Relaxed point defects in SiGeHf2O8 (C2/m)

Each is one defect in a periodic cell, named by the atoms that it adds and removes. Nearby atoms may have rearranged, and its site needn't be the most stable one. Unless it was free, the lattice is the bulk crystal's, which may come from another functional.

One interstitial Ag atom (AgGe8Hf16O64Si8, charge +1), loosely relaxed in r2SCAN:
97
Lattice="-9.015 -6.6266 -0.0057 9.015 -6.6266 0.0057 -0.7298 -6.6266 8.989" pbc="T T T"
O -3.368 -6.601 0.534
Si -1.734 -6.629 0.533
Si 2.793 -3.333 0.499
O 1.117 -9.932 0.589
Si 2.751 -9.89 0.565
O 5.625 -6.648 0.575
Si 7.258 -6.643 0.563
O 1.156 -3.264 0.612
O 1.566 -6.619 1.039
O -2.937 -3.291 1.03
O -2.913 -9.969 1.055
O -5.359 -8.702 1.105
O -7.43 -6.635 1.066
O 3.508 -11.102 1.342
O -1.04 -7.854 1.345
O -1.026 -5.41 1.321
O -1.043 -12.043 1.362
O 3.465 -8.689 1.377
O 8.008 -7.841 1.38
O 3.501 -4.517 1.358
Hf -5.15 -6.479 1.542
Hf -0.739 -9.938 1.633
Hf 3.768 -6.627 1.629
Hf -0.764 -3.332 1.63
Hf -4.136 -10.007 2.736
Hf 0.289 -6.676 2.73
Hf 0.217 -13.193 2.768
Hf 4.817 -9.927 2.76
Ag -6.555 -8.388 2.875
O -3.983 -12.021 3.023
O 0.444 -11.175 3.039
O 0.509 -8.701 3.032
O -4.046 -7.885 3.026
O 5.011 -7.885 3.044
O -3.918 -5.364 2.977
O 0.426 -4.635 3.013
O -8.707 -8.777 3.232
O 2.536 -12.892 3.319
O -2.026 -9.939 3.294
O 6.964 -9.948 3.284
O 2.486 -6.642 3.285
Ge -3.176 -13.272 3.949
Ge 1.35 -9.954 3.927
O 3.095 -9.96 3.948
O -1.418 -6.684 3.943
Ge -3.162 -6.642 3.924
O -1.436 -13.229 3.967
O -5.996 -10.23 4.004
Ge -7.813 -10.146 4.071
O 0.683 -13.241 5.009
O -3.837 -9.925 4.997
O 5.192 -9.941 5.036
O 0.691 -6.581 5.031
Ge 2.438 -6.627 5.046
Ge 2.424 -13.178 5.083
Ge -2.084 -9.929 5.062
Ge 6.936 -9.931 5.05
O -3.221 -13.261 5.701
O 1.283 -9.947 5.68
O -3.22 -6.606 5.685
O -7.728 -9.991 5.791
O 3.265 -14.512 5.875
O 7.802 -11.188 5.923
O -1.245 -15.31 5.958
O -5.726 -12.019 5.965
O 3.278 -11.986 6.016
O -1.253 -11.19 5.955
O -1.233 -8.679 5.954
O 3.263 -7.884 5.955
Hf -1.027 -13.252 6.24
Hf 3.487 -9.933 6.229
Hf -1.025 -6.62 6.233
Hf -5.533 -9.959 6.253
Hf -4.5 -13.256 7.335
Hf 0.011 -9.935 7.343
Hf -0.019 -16.56 7.399
Hf 4.523 -13.25 7.359
O -4.216 -15.349 7.641
O 0.309 -14.469 7.625
O 0.298 -12.031 7.625
O -4.183 -11.153 7.613
O 4.826 -11.163 7.642
O -4.197 -8.719 7.598
O 0.336 -7.842 7.624
O -8.745 -12.026 7.66
O -2.282 -13.274 7.919
O 6.727 -13.266 7.944
O 2.192 -10.011 7.887
O 2.225 -16.53 7.958
Si -3.481 -16.568 8.426
O -1.847 -16.562 8.422
O 2.669 -13.256 8.412
Si -7.989 -13.24 8.431
O -6.351 -13.166 8.401
Si 1.032 -13.247 8.418
Si -3.466 -9.928 8.408
O -1.828 -9.925 8.418

One interstitial Ag atom (AgGe8Hf16O64Si8, charge +3), loosely relaxed in r2SCAN:
97
Lattice="-9.015 -6.6266 -0.0057 9.015 -6.6266 0.0057 -0.7298 -6.6266 8.989" pbc="T T T"
O -3.38 -6.676 0.532
Si -1.744 -6.663 0.525
Si 2.782 -3.324 0.527
O 1.126 -9.927 0.579
Si 2.755 -9.904 0.573
O 5.651 -6.683 0.595
Si 7.287 -6.677 0.584
O 1.142 -3.311 0.599
O -2.883 -9.927 1.021
O 1.566 -6.624 1.034
O -2.928 -3.307 1.026
O -7.389 -6.659 1.076
O 3.495 -11.128 1.349
O -5.455 -8.712 1.264
O -1.022 -7.873 1.333
O -1.053 -5.431 1.3
O 3.549 -4.538 1.301
O -1.026 -12.058 1.367
O 3.479 -8.711 1.384
O 8.066 -7.869 1.406
Hf -5.164 -6.497 1.475
Hf -0.769 -3.375 1.536
Hf -0.703 -9.947 1.62
Hf 3.768 -6.649 1.623
Hf -4.065 -10.089 2.645
Hf 0.241 -13.173 2.747
Hf 0.277 -6.701 2.711
Hf 4.831 -9.928 2.76
O -3.919 -5.392 2.949
O -3.976 -12.049 3.018
O 0.528 -11.186 3.006
O 0.514 -8.707 3.034
O 0.358 -4.619 2.974
O -4.146 -7.915 3.134
O 4.99 -7.9 3.052
O -2.009 -9.969 3.279
O 7.069 -9.852 3.272
O -8.221 -8.665 3.252
O 2.472 -6.605 3.268
O 2.543 -12.992 3.373
Ag -6.208 -8.298 3.449
O -6.026 -10.216 3.82
Ge -3.154 -13.306 3.933
O -1.412 -13.306 3.935
Ge 1.373 -9.943 3.931
O -1.445 -6.735 3.917
O 3.117 -9.978 3.953
Ge -3.179 -6.614 3.964
Ge -7.851 -10.256 4.089
O 0.645 -13.145 5.007
O 5.222 -9.978 5.007
O -3.867 -9.929 4.973
Ge 6.964 -9.93 5.038
Ge 2.434 -6.621 5.029
O 0.686 -6.541 5.009
Ge -2.106 -9.931 5.051
Ge 2.341 -13.082 5.258
O -3.207 -13.26 5.683
O 1.308 -9.963 5.683
O -3.214 -6.593 5.715
O -7.661 -10.014 5.775
O -1.201 -15.316 5.943
O 3.222 -14.493 5.89
O -5.711 -11.987 5.901
O -1.269 -11.192 5.944
O 7.86 -11.194 5.875
O -1.233 -8.687 5.937
O 3.275 -7.864 5.936
O 3.326 -11.945 6.06
Hf -1.052 -13.25 6.249
Hf 3.511 -9.896 6.242
Hf -1.017 -6.634 6.243
Hf -5.499 -9.97 6.321
Hf -4.488 -13.265 7.303
Hf 0.023 -9.941 7.325
Hf 0 -16.564 7.392
Hf 4.561 -13.239 7.407
O -4.182 -15.35 7.599
O 0.326 -14.469 7.606
O 0.325 -12.034 7.605
O -4.197 -11.169 7.624
O -4.196 -8.734 7.592
O 0.325 -7.846 7.618
O -8.743 -12.033 7.669
O 4.864 -11.168 7.652
O -2.299 -13.282 7.912
O 2.216 -9.936 7.91
O 2.236 -16.543 7.964
O 6.743 -13.299 7.964
Si -3.439 -16.561 8.392
O -1.812 -16.568 8.406
Si -7.991 -13.254 8.431
Si 1.041 -13.252 8.416
O 2.682 -13.276 8.406
O -6.347 -13.191 8.374
Si -3.467 -9.942 8.405
O -1.833 -9.942 8.395

One interstitial Ag atom (AgGe8Hf16O64Si8, charge -1), loosely relaxed in r2SCAN:
97
Lattice="-9.015 -6.6266 -0.0057 9.015 -6.6266 0.0057 -0.7298 -6.6266 8.989" pbc="T T T"
O 1.083 -9.946 0.54
Si 2.71 -9.931 0.536
Si -1.73 -6.659 0.499
O -3.373 -6.572 0.509
Si 7.258 -6.626 0.544
Si 2.734 -3.317 0.548
O 5.618 -6.62 0.594
O 1.104 -3.316 0.558
O -7.493 -6.632 0.934
O -2.949 -9.959 1.023
O 1.548 -6.662 1.059
O -2.957 -3.372 1.054
O -0.962 -5.402 1.216
O -1.046 -12.038 1.341
O 3.434 -11.149 1.304
O -5.562 -8.711 1.295
O 3.449 -8.723 1.344
O -1.041 -7.869 1.331
O 7.969 -7.859 1.331
O 3.449 -4.513 1.385
Hf -5.304 -6.618 1.535
Hf -0.747 -9.952 1.617
Hf 3.742 -6.609 1.643
Hf -0.715 -3.286 1.595
Hf 0.307 -13.276 2.71
Hf -4.212 -9.899 2.709
Hf 4.711 -9.924 2.734
O -3.908 -7.86 2.84
Hf 0.317 -6.725 2.85
O 0.469 -11.224 3.022
O 0.568 -8.758 2.976
O -8.53 -8.722 2.999
O 4.978 -7.867 3.031
O 0.486 -4.594 3.027
O 2.337 -13.277 3.129
O -4.017 -11.975 3.058
Ag -2.209 -5.481 3.15
O -4.337 -5.367 3.096
O -2.026 -9.998 3.273
O 6.976 -9.783 3.289
O 2.494 -6.647 3.295
O -1.401 -13.283 3.929
Ge -3.15 -13.25 3.905
Ge -7.679 -9.96 3.915
Ge 1.32 -10.007 3.943
O -5.931 -9.831 3.933
O 3.058 -9.923 3.97
O -1.259 -7.058 4.08
Ge -4.221 -6.848 4.296
O 0.765 -13.294 4.996
Ge 2.566 -13.342 4.976
O 5.164 -9.957 5.024
Ge -2.089 -9.917 5.028
O -3.838 -9.754 5.01
Ge 6.906 -9.907 5.066
O 0.761 -6.589 5.072
Ge 2.492 -6.625 5.058
O -3.19 -13.284 5.664
O -7.731 -10.009 5.67
O 1.255 -9.943 5.695
O -3.206 -6.642 5.761
O -5.653 -11.984 5.886
O -1.274 -11.216 5.913
O 7.765 -11.198 5.889
O -1.225 -15.314 5.952
O -1.255 -8.757 6.037
O 3.302 -7.894 5.95
O 3.14 -11.992 6.055
Hf -1.062 -6.684 6.139
Hf -0.953 -13.258 6.176
Hf 3.453 -9.98 6.245
O 3.036 -14.554 6.257
Hf -5.546 -9.914 6.258
Hf -0.001 -16.589 7.323
Hf -4.459 -13.26 7.317
Hf -0.012 -9.958 7.344
Hf 4.473 -13.26 7.424
O -4.204 -15.355 7.623
O 0.329 -14.49 7.622
O -8.723 -12.032 7.558
O 0.29 -12.05 7.624
O -4.175 -11.155 7.589
O 4.802 -11.167 7.63
O 0.324 -7.871 7.571
O -4.203 -8.723 7.679
O 2.189 -16.608 7.928
O -2.267 -13.308 7.882
O 6.72 -13.256 7.939
O 2.198 -9.957 7.935
Si -7.996 -13.253 8.329
O -6.352 -13.233 8.338
Si -3.48 -16.577 8.405
O -1.851 -16.587 8.387
Si 1.016 -13.263 8.439
Si -3.479 -9.958 8.432
O -1.848 -9.941 8.425
O 2.652 -13.196 8.499

One interstitial Ag atom (AgGe8Hf16O64Si8, charge -3), loosely relaxed in r2SCAN:
97
Lattice="-9.015 -6.6266 -0.0057 9.015 -6.6266 0.0057 -0.7298 -6.6266 8.989" pbc="T T T"
O -3.35 -6.634 0.485
Si -1.716 -6.588 0.49
Si 7.282 -6.644 0.546
O 1.107 -3.304 0.535
Si 2.737 -3.282 0.522
O 1.108 -9.945 0.564
Si 2.746 -9.925 0.556
O 5.645 -6.544 0.634
O -7.448 -6.632 0.933
O 1.539 -6.57 1.037
O -2.933 -3.292 1.039
O -2.929 -9.94 1.083
O -0.985 -7.847 1.232
O -0.921 -12.08 1.285
O 3.464 -11.153 1.306
O -5.552 -8.701 1.29
O 7.983 -7.882 1.315
O -1.021 -5.395 1.346
O 3.465 -4.51 1.306
O 3.474 -8.726 1.392
Hf -5.255 -6.615 1.52
Hf -0.718 -10.043 1.633
Hf -0.717 -3.319 1.614
Hf 3.707 -6.634 1.686
Hf 0.34 -13.265 2.737
Hf 4.858 -9.866 2.745
Hf -4.269 -10.053 2.811
Hf 0.28 -6.587 2.832
O 0.609 -8.691 2.9
O -3.872 -5.302 2.86
O -8.495 -8.696 2.973
O -4.217 -7.808 3.027
O 5.143 -7.772 3.012
O 0.599 -4.549 3.013
O 2.373 -13.207 3.112
O 0.459 -11.171 3.069
Ag -2.088 -8.271 3.193
O -4.582 -12.072 3.258
O -2.396 -11.22 3.314
O 7.043 -9.889 3.294
O 2.383 -6.82 3.275
Ge -3.053 -12.933 3.813
O 3.12 -10.035 3.939
Ge 1.371 -9.909 3.905
O -1.323 -13.469 3.965
Ge -7.682 -9.892 3.951
O -5.948 -9.793 3.99
O -1.34 -6.42 4.028
Ge -4.135 -6.404 4.245
Ge -2 -9.942 4.817
O 0.842 -13.242 4.992
Ge 2.651 -13.16 4.954
O 5.203 -10.017 5.025
Ge 2.5 -6.61 5.019
O -3.812 -9.941 5.071
Ge 6.954 -9.92 5.051
O 0.751 -6.629 5.074
O -3.145 -13.108 5.612
O -7.751 -9.925 5.698
O 1.309 -9.793 5.656
O -3.205 -6.572 5.766
O -5.747 -11.954 5.93
O -1.148 -11.156 5.862
O 3.393 -7.853 5.885
O -1.264 -15.296 5.998
O 7.782 -11.145 5.992
O 3.184 -14.479 6.101
Hf -0.933 -13.21 6.119
O -1.331 -8.707 6.1
Hf -1.068 -6.642 6.133
O 3.073 -11.914 6.226
Hf -5.498 -9.87 6.226
Hf 3.484 -9.926 6.265
Hf -4.411 -13.207 7.255
Hf -0.037 -9.894 7.284
Hf 0.002 -16.548 7.353
Hf 4.487 -13.219 7.435
O -4.146 -15.318 7.619
O 0.319 -14.448 7.626
O -8.683 -11.994 7.581
O 0.35 -11.997 7.594
O -4.213 -11.128 7.631
O 0.343 -7.83 7.568
O 4.821 -11.122 7.675
O -4.186 -8.683 7.678
O 2.211 -16.521 7.942
O -2.238 -13.18 7.871
O 6.711 -13.243 7.939
O 2.218 -9.858 7.914
Si -7.957 -13.23 8.327
O -6.313 -13.234 8.32
O -1.837 -16.585 8.449
Si 1.032 -13.22 8.419
O -1.839 -9.989 8.428
Si -3.464 -9.926 8.419
Si -3.466 -16.535 8.454
O 2.669 -13.271 8.5

One interstitial Ag atom (AgGe8Hf16O64Si8, charge -2, atomic moments summing to 0.8 μB), loosely relaxed in r2SCAN:
97
Lattice="-9.015 -6.6266 -0.0057 9.015 -6.6266 0.0057 -0.7298 -6.6266 8.989" pbc="T T T"
Si 2.768 -9.91 0.546
O -3.384 -6.604 0.531
Si -1.754 -6.615 0.54
Si 7.246 -6.614 0.545
O 1.155 -3.253 0.511
Si 2.792 -3.326 0.517
O 1.129 -9.925 0.613
O 5.617 -6.62 0.57
O -2.944 -3.335 0.949
O -7.473 -6.69 1.006
O 1.55 -6.63 1.044
O -2.956 -9.965 1.054
O -5.485 -8.693 1.246
O -1.04 -12.025 1.344
O 3.529 -11.128 1.291
O 3.48 -8.69 1.339
O 7.967 -7.837 1.303
O -1.039 -5.389 1.314
O -1.053 -7.814 1.393
O 3.479 -4.521 1.373
Hf -0.754 -3.291 1.544
Hf -5.233 -6.55 1.585
Hf 3.776 -6.607 1.643
Hf -0.767 -9.906 1.655
Hf 0.273 -13.19 2.745
Hf 4.843 -9.941 2.712
Hf 0.304 -6.577 2.731
Hf -4.194 -10.007 2.855
O 0.626 -4.541 2.853
O -3.922 -12.039 3.004
O -3.957 -7.876 2.964
O 4.99 -7.885 3.035
O -3.984 -5.377 2.992
O 2.401 -12.736 3.145
O 0.376 -11.119 3.06
O 6.874 -9.9 3.134
O -8.757 -8.68 3.065
O 0.517 -8.644 3.077
O -2.03 -9.927 3.296
Ag -6.607 -8.562 3.263
O 2.496 -6.665 3.289
Ge -3.151 -13.303 3.943
Ge 1.374 -9.946 3.909
O 3.124 -9.943 3.917
Ge -3.173 -6.625 3.926
O -1.412 -13.255 3.965
O -1.42 -6.491 3.957
O -5.778 -10.308 4.085
Ge -8.685 -10.127 4.28
Ge 2.528 -13.353 4.954
O 0.725 -13.218 5.017
O 5.304 -9.977 4.995
Ge 7.112 -10.004 4.974
Ge 2.436 -6.618 5.048
O 0.684 -6.454 5.023
Ge -2.013 -9.922 5.059
O -3.746 -9.846 5.077
O -3.21 -13.244 5.694
O 1.346 -9.971 5.669
O -3.226 -6.716 5.682
O -7.702 -9.974 5.767
O 3.302 -12.04 5.936
O -1.198 -11.194 5.942
O -1.127 -8.665 5.891
O 3.262 -7.919 5.918
O -5.737 -12.071 6.027
O -1.329 -15.293 6.068
O 3.165 -14.528 6.23
Hf -0.972 -13.279 6.215
Hf -5.554 -9.968 6.166
Hf 3.573 -10.002 6.169
O 7.56 -11.226 6.252
Hf -1.038 -6.59 6.259
Hf -4.486 -13.274 7.332
Hf 4.485 -13.287 7.349
Hf 0.076 -9.943 7.313
Hf -0.014 -16.562 7.426
O -4.191 -15.362 7.617
O 0.339 -14.47 7.645
O 0.322 -12.029 7.633
O -4.156 -11.18 7.564
O 4.849 -11.174 7.628
O -4.128 -8.715 7.603
O 0.363 -7.841 7.563
O -8.696 -12.03 7.658
O 2.213 -16.579 7.944
O -2.265 -13.264 7.931
O 6.727 -13.279 7.938
O 2.269 -9.987 7.901
Si -3.442 -9.957 8.346
Si -3.476 -16.574 8.435
Si -7.967 -13.266 8.4
O -6.336 -13.241 8.411
Si 1.047 -13.24 8.429
O -1.8 -9.946 8.351
O -1.839 -16.509 8.503
O 2.673 -13.188 8.476

One interstitial Ag atom (AgGe8Hf16O64Si8, atomic moments summing to 0.8 μB), loosely relaxed in r2SCAN:
97
Lattice="-9.015 -6.6266 -0.0057 9.015 -6.6266 0.0057 -0.7298 -6.6266 8.989" pbc="T T T"
O -3.402 -6.58 0.529
O 1.105 -9.931 0.596
Si 2.729 -9.922 0.608
Si -1.764 -6.609 0.565
O 5.637 -6.636 0.588
Si 7.274 -6.626 0.566
O 1.142 -3.331 0.592
Si 2.772 -3.299 0.55
O -2.885 -9.963 0.991
O -7.457 -6.646 1.001
O 1.535 -6.602 1.069
O -2.925 -3.304 1.072
O -1.02 -12.022 1.342
O 3.502 -11.133 1.347
O 3.57 -4.536 1.251
O -5.523 -8.711 1.359
O 3.456 -8.706 1.388
O -1.056 -7.832 1.372
O 7.998 -7.842 1.364
O -1.047 -5.393 1.366
Hf -0.728 -9.916 1.636
Hf -5.263 -6.566 1.569
Hf 3.766 -6.63 1.648
Hf -0.717 -3.297 1.652
Hf -4.118 -10.07 2.608
Hf 0.311 -13.196 2.743
Hf 4.812 -9.946 2.771
O -3.726 -7.913 2.825
Hf 0.286 -6.602 2.767
O -3.948 -12.052 2.995
O 0.433 -11.125 3.038
O -8.457 -8.661 3.041
O 0.503 -8.651 3.048
O -3.994 -5.383 3.015
O 4.992 -7.901 3.064
O 0.422 -4.549 3.076
O 2.384 -12.869 3.194
O -2.029 -10.012 3.291
O 6.993 -9.906 3.3
O 2.487 -6.58 3.299
O -5.945 -10.319 3.721
Ge -3.141 -13.298 3.936
O -1.405 -13.278 3.949
Ge -7.661 -9.964 3.933
Ge 1.338 -9.918 3.938
Ge -3.152 -6.621 3.927
O 3.087 -9.935 3.961
O -1.408 -6.582 3.992
Ag -5.476 -8.242 4.1
O 0.652 -13.126 5.034
O -3.868 -9.919 5.046
O 5.203 -9.948 5.038
O 0.697 -6.602 5.048
Ge 2.402 -13.156 5.096
Ge -2.11 -9.942 5.054
Ge 6.952 -9.93 5.058
Ge 2.442 -6.577 5.062
O -3.206 -13.241 5.695
O -7.657 -9.96 5.696
O 1.282 -9.92 5.696
O -3.25 -6.655 5.697
O -1.199 -15.304 5.936
O -1.249 -8.684 5.928
O 3.287 -7.851 5.934
O -5.728 -11.98 6.001
O -1.272 -11.181 5.978
O 7.788 -11.181 5.96
O 3.225 -11.942 6.067
Hf -1.017 -13.238 6.238
Hf 3.482 -9.911 6.238
Hf -1.036 -6.623 6.231
O 3.079 -14.466 6.377
Hf -5.519 -9.943 6.416
Hf 0.026 -16.554 7.347
Hf -4.485 -13.249 7.347
Hf 0.013 -9.934 7.35
Hf 4.489 -13.237 7.412
O -4.181 -15.332 7.613
O 0.317 -14.462 7.648
O -8.706 -12.021 7.612
O 0.32 -12.02 7.633
O 4.853 -11.146 7.611
O 0.298 -7.842 7.601
O -4.182 -11.148 7.666
O -4.149 -8.725 7.666
O -2.281 -13.249 7.945
O 6.732 -13.248 7.945
O 2.214 -9.875 7.931
O 2.194 -16.591 7.995
Si -3.429 -16.556 8.37
O -1.803 -16.532 8.386
Si -7.992 -13.253 8.389
O -6.352 -13.244 8.396
O -1.809 -9.942 8.441
Si 1.027 -13.236 8.45
O 2.66 -13.208 8.516
Si -3.434 -9.939 8.463

One interstitial Ag atom (AgGe8Hf16O64Si8, charge +2, atomic moments summing to 0.9 μB), loosely relaxed in r2SCAN:
97
Lattice="-9.015 -6.6266 -0.0057 9.015 -6.6266 0.0057 -0.7298 -6.6266 8.989" pbc="T T T"
O -3.389 -6.637 0.528
Si -1.752 -6.641 0.528
Si 2.767 -3.321 0.527
O 1.114 -9.93 0.579
Si 2.744 -9.899 0.565
O 5.63 -6.662 0.58
Si 7.264 -6.655 0.568
O 1.131 -3.313 0.596
O -2.905 -9.939 1.03
O 1.555 -6.616 1.032
O -2.942 -3.291 1.027
O -7.408 -6.655 1.073
O 3.493 -11.119 1.336
O -5.467 -8.709 1.259
O -1.042 -7.859 1.338
O -1.056 -5.413 1.306
O 3.524 -4.532 1.312
O -1.038 -12.047 1.356
O 3.462 -8.701 1.375
O 8.025 -7.85 1.385
Hf -5.173 -6.493 1.503
Hf -0.724 -9.94 1.625
Hf 3.758 -6.639 1.621
Hf -0.762 -3.341 1.583
Hf 0.233 -13.193 2.745
Hf -4.1 -10.061 2.669
Hf 0.273 -6.69 2.716
Hf 4.816 -9.925 2.755
O -3.977 -12.04 3.008
O 0.474 -11.181 3.02
O 0.504 -8.704 3.031
O 4.98 -7.892 3.047
O -3.926 -5.372 2.96
O 0.342 -4.636 3.01
O -4.055 -7.895 3.051
O -8.41 -8.722 3.153
O -2.024 -9.965 3.282
O 7.013 -9.873 3.279
O 2.467 -6.614 3.272
O 2.515 -12.9 3.353
Ag -6.236 -8.299 3.406
Ge -3.168 -13.295 3.932
O -1.427 -13.287 3.941
O -6.03 -10.284 3.889
O 3.096 -9.965 3.95
Ge 1.351 -9.949 3.928
O -1.43 -6.71 3.937
Ge -3.166 -6.618 3.937
Ge -7.844 -10.2 4.054
O 0.643 -13.201 5.009
O 5.197 -9.961 5.022
O -3.874 -9.916 4.972
Ge 6.94 -9.931 5.044
O 0.683 -6.569 5.025
Ge 2.429 -6.615 5.033
Ge -2.115 -9.929 5.051
Ge 2.355 -13.087 5.189
O -3.223 -13.257 5.684
O 1.286 -9.956 5.682
O -3.232 -6.589 5.693
O -7.705 -9.984 5.762
O -1.231 -15.313 5.948
O 3.228 -14.478 5.889
O -5.73 -11.997 5.939
O -1.28 -11.191 5.945
O 7.819 -11.191 5.904
O -1.251 -8.685 5.944
O 3.265 -7.864 5.938
O 3.284 -11.942 6.064
Hf -1.056 -13.25 6.243
Hf 3.492 -9.895 6.241
Hf -1.029 -6.63 6.235
Hf -5.527 -9.964 6.29
Hf -4.501 -13.254 7.315
Hf 0.005 -9.937 7.333
Hf -0.014 -16.561 7.387
Hf 4.536 -13.238 7.383
O -4.204 -15.342 7.616
O 0.304 -14.468 7.615
O 0.31 -12.031 7.604
O -4.201 -11.154 7.617
O 4.842 -11.159 7.646
O -4.208 -8.724 7.588
O 0.311 -7.844 7.624
O -8.747 -12.029 7.664
O -2.304 -13.273 7.914
O 6.723 -13.278 7.948
O 2.199 -9.936 7.912
O 2.22 -16.536 7.954
Si -3.462 -16.558 8.401
O -1.833 -16.558 8.41
Si -8 -13.252 8.431
O 2.666 -13.27 8.408
O -6.357 -13.195 8.387
Si 1.027 -13.25 8.413
Si -3.476 -9.928 8.407
O -1.841 -9.929 8.406
